Relaxed surfaces of LaZr3N5 (Cmcm)

Miller indices refer to the conventional cell with roughly a = 3.3 Å, b = 10.8 Å, c = 14.0 Å. A slab's termination, or an adsorbate's site, needn't be the most stable one. Unless it was free, the lattice is the bulk crystal's, which may come from another functional.

A (130) slab (10 La, 50 N and 30 Zr atoms), relaxed in r2SCAN:
90
Lattice="7.3021 0 0 0 13.7524 0 0 0 27.4336" pbc="T T F"
N 1.443 3.438 7.822
La 6.428 3.438 7.789
N 4.243 1.836 8.257
N 4.243 5.04 8.257
Zr 2.151 1.557 8.495
Zr 2.151 5.319 8.495
N 7.266 0.655 8.799
N 7.266 6.222 8.799
Zr 5.106 0.134 9.02
Zr 5.106 6.742 9.02
N 2.855 7.503 9.241
N 2.855 13.126 9.241
Zr 0.737 8.305 9.474
Zr 0.737 12.323 9.474
La 3.965 10.314 9.578
N 5.906 8.707 9.664
N 1.487 10.314 9.688
N 5.906 11.922 9.664
La 4.205 3.438 10.241
N 6.619 3.438 10.153
N 2.072 1.895 10.549
N 2.072 4.982 10.549
Zr 7.262 1.583 10.811
Zr 7.262 5.293 10.811
N 5.078 0.712 11.056
N 5.078 6.165 11.056
Zr 2.922 6.893 11.292
Zr 2.922 13.736 11.292
N 0.765 7.638 11.503
N 0.765 12.991 11.503
Zr 5.853 8.458 11.767
Zr 5.853 12.171 11.767
N 3.761 8.754 12.04
N 3.761 11.875 12.04
La 1.7 10.314 12.21
N 6.578 10.314 12.336
La 2.03 3.438 12.719
N 4.454 3.438 12.704
N 7.195 1.845 12.968
N 7.195 5.031 12.968
Zr 5.075 1.537 13.249
Zr 5.075 5.339 13.249
N 2.887 0.696 13.483
N 2.887 6.18 13.483
Zr 0.732 0 13.717
Zr 0.732 6.876 13.717
N 5.879 7.572 13.951
N 5.879 13.057 13.951
Zr 3.69 8.413 14.185
Zr 3.69 12.215 14.185
N 1.571 8.721 14.466
N 1.571 11.908 14.466
N 4.311 10.314 14.729
La 6.736 10.314 14.715
N 2.188 3.438 15.098
La 7.065 3.438 15.224
N 5.005 1.878 15.394
N 5.005 4.998 15.394
Zr 2.913 1.581 15.666
Zr 2.913 5.295 15.666
N 0.699 0.762 15.93
N 0.699 6.114 15.93
Zr 5.844 0.016 16.142
Zr 5.844 6.86 16.142
N 3.688 7.588 16.378
N 3.688 13.041 16.378
Zr 1.503 8.459 16.622
Zr 1.503 12.17 16.622
N 6.694 8.771 16.885
N 6.694 11.858 16.885
La 4.56 10.314 17.192
N 2.146 10.314 17.28
N 7.279 3.438 17.745
N 2.86 1.83 17.77
N 2.86 5.046 17.77
La 4.801 3.438 17.856
Zr 0.726 1.429 17.959
Zr 0.726 5.447 17.959
N 5.91 0.627 18.193
N 5.91 6.249 18.193
Zr 3.659 7.01 18.413
Zr 3.659 13.618 18.413
N 1.499 7.531 18.635
N 1.499 13.098 18.635
Zr 6.615 8.433 18.938
Zr 6.615 12.196 18.938
N 4.522 8.712 19.177
N 4.522 11.916 19.177
N 0.021 10.314 19.612
La 2.337 10.314 19.645

A (131) slab (10 La, 50 N and 30 Zr atoms), relaxed in r2SCAN with the first 35 atoms held:
90
Lattice="7.3021 0 0 2.1902 13.964 0 0 0 27.888" pbc="T T F"
Zr 2.922 5.932 11.839
N 8.063 6.576 12.203
N 7.188 0.695 12.599
La 2.024 2.305 12.61
N 4.435 2.309 12.59
Zr 5.887 7.36 12.578
Zr 5.069 0.334 12.824
N 3.767 7.622 12.913
N 5.082 13.433 12.909
Zr 2.922 12.704 13.031
N 7.188 3.822 13.15
Zr 5.887 11.11 13.238
N 8.063 11.974 13.154
Zr 5.069 4.084 13.485
La 1.63 9.139 13.452
N 6.52 9.135 13.472
N 3.767 10.749 13.463
N 2.892 4.868 13.859
Zr 8.034 5.512 14.224
N 5.873 6.156 14.588
N 4.998 0.275 14.984
N 2.245 1.889 14.975
La 7.135 1.885 14.995
Zr 3.697 6.94 14.963
Zr 5.069 13.878 15.209
N 1.577 7.202 15.298
N 2.892 13.013 15.294
Zr 8.034 12.284 15.416
N 4.998 3.402 15.535
N 5.873 11.554 15.539
Zr 3.697 10.69 15.623
La 6.742 8.719 15.837
N 8.879 10.329 15.848
Zr 2.878 3.664 15.87
N 4.33 8.715 15.857
N 1.454 3.178 7.792
La 6.436 3.197 7.784
N 4.248 1.561 7.953
Zr 2.143 1.232 8.144
N 7.28 0.323 8.277
La 5.964 10.594 8.273
Zr 7.32 13.76 8.436
N 4.241 4.683 8.503
N 3.796 10.275 8.548
N 5.137 12.897 8.47
Zr 2.908 12.097 8.616
N 8.101 11.658 8.714
Zr 2.157 4.901 8.805
N 7.266 5.698 9.246
Zr 5.121 6.201 9.563
N 2.835 6.891 9.951
N 6.624 2.758 10.107
N 2.076 1.174 10.223
La 4.218 2.752 10.197
Zr 8.064 7.614 10.315
Zr 7.27 0.815 10.448
N 5.951 8.009 10.514
N 7.257 13.925 10.534
N 2.934 12.404 10.733
Zr 5.122 13.14 10.671
N 2.078 4.185 10.762
La 3.855 9.476 10.79
Zr 8.052 11.438 10.836
N 8.721 9.49 11.029
N 5.952 11.176 11.018
Zr 7.266 4.454 11.083
N 5.091 5.275 11.47
N 0.69 4.297 16.188
Zr 5.834 5.082 16.543
N 3.681 5.767 16.992
N 5.031 13.822 17.312
Zr 1.557 6.704 17.435
Zr 2.906 13.387 17.441
N 7.269 1.416 17.511
N 8.091 12.586 17.546
La 4.81 1.403 17.583
Zr 5.831 11.786 17.647
N 6.695 6.784 17.696
N 3.682 11.272 17.786
N 2.898 3.04 17.896
Zr 8.779 10.351 17.919
Zr 0.78 3.292 18.06
N 6.703 9.984 18.102
N 2.176 8.417 18.275
La 4.53 8.354 18.442
N 5.969 4.075 18.504
Zr 3.598 4.883 18.905
N 1.484 5.226 19.108
Zr 6.622 5.761 19.459
N 4.72 6.339 19.898

A (132) slab (10 La, 50 N and 30 Zr atoms), relaxed in r2SCAN:
90
Lattice="7.3021 0 0 -2.9218 14.5804 0 0 0 27.4493" pbc="T T F"
N -0.334 2.599 7.96
Zr 5.074 3.082 8.513
La 1.593 8.491 8.659
N 2.904 3.539 8.937
N -0.577 8.103 8.866
La 7.184 0.369 9.055
N 2.235 0.297 9.23
Zr 0.78 3.849 9.205
N 2.088 13.353 9.184
N 3.727 9.438 9.299
Zr -1.466 9.889 9.288
N 0.768 10.694 9.267
N -2.189 12.061 9.305
Zr 0.005 12.927 9.317
Zr 2.979 11.539 9.4
N 5.718 4.562 9.761
N 5.006 1.778 10.081
Zr 3.58 5.212 10.318
Zr 2.849 1.835 10.361
N 1.486 5.509 10.462
La -0.552 6.942 10.895
N 0.7 2.672 10.95
N 4.336 6.954 11.222
Zr 3.667 8.901 11.363
N -1.435 9.833 11.42
N -0.078 12.61 11.375
Zr 5.848 3.238 11.519
N 1.565 8.576 11.467
Zr 0.76 10.587 11.509
N 2.905 11.365 11.497
Zr -2.199 12.254 11.544
N 4.452 14.206 11.513
La 2.068 14.184 11.597
N 3.677 3.942 11.983
N 2.813 0.985 12.373
Zr 1.432 4.578 12.45
Zr 0.727 1.165 12.703
N -0.637 4.727 12.819
N 5.792 1.867 13.26
La 4.567 6.172 13.495
N 2.122 6.167 13.555
Zr 1.443 8.11 13.6
N -2.278 11.762 13.648
Zr 3.653 2.463 13.725
N 3.687 9.018 13.709
Zr -1.458 9.753 13.725
N 0.698 10.489 13.74
N -0.639 7.744 13.802
Zr 2.943 11.397 13.849
N 2.263 13.34 13.895
La -0.182 13.335 13.955
N 1.515 3.059 14.189
N 0.642 0.199 14.63
Zr -0.723 3.762 14.746
Zr 5.875 0.348 14.999
N 4.494 3.941 15.076
N 3.63 0.984 15.466
Zr 1.459 1.688 15.93
N -0.067 5.301 15.937
La 2.317 5.322 15.852
Zr -0.718 7.253 15.905
Zr 3.626 8.92 15.94
N 1.48 8.141 15.953
N -1.482 9.674 16.03
N 2.82 10.931 15.983
N 4.463 6.897 16.074
Zr 0.718 10.606 16.086
N 0.049 12.553 16.227
N 6.607 2.254 16.499
La -2.365 12.565 16.554
N 2.899 13.997 16.987
Zr 4.458 3.091 17.089
Zr 0.805 14.294 17.131
N 2.301 3.149 17.368
N 1.589 0.364 17.688
Zr 1.406 7.967 18.05
Zr 4.38 6.58 18.132
N -0.728 7.445 18.145
Zr 6.527 1.078 18.245
N 5.072 4.629 18.219
N 3.617 8.813 18.182
Zr -1.451 9.617 18.162
N 0.659 10.069 18.15
N 2.297 6.154 18.265
La 0.123 4.557 18.394
N 4.403 1.387 18.512
N 4.962 11.403 18.583
La 2.792 11.016 18.79
Zr 2.233 1.845 18.936
N 0.339 2.328 19.489

A (001) slab (2 La, 10 N and 6 Zr atoms), relaxed in r2SCAN with the first 8 atoms held:
18
Lattice="3.2653 0 0 1.6326 5.4159 0 0 0 27.8051" pbc="T T F"
Zr 0 0 11.258
N 3.265 3.979 11.955
Zr 1.633 2.521 12.792
N 3.265 1.14 13.109
N 1.633 3.376 14.696
La 3.265 5.151 14.696
N 3.265 1.14 16.283
Zr 1.633 2.521 16.6
La 1.633 0.375 7.947
N 3.265 1.915 7.93
N 1.633 4.303 9.376
Zr 3.265 2.89 9.703
N 1.633 1.43 10.555
N 3.265 3.957 17.51
Zr 3.265 0.117 18.249
N 1.633 1.499 18.758
Zr 3.265 3.089 19.46
N 1.633 4.217 19.925
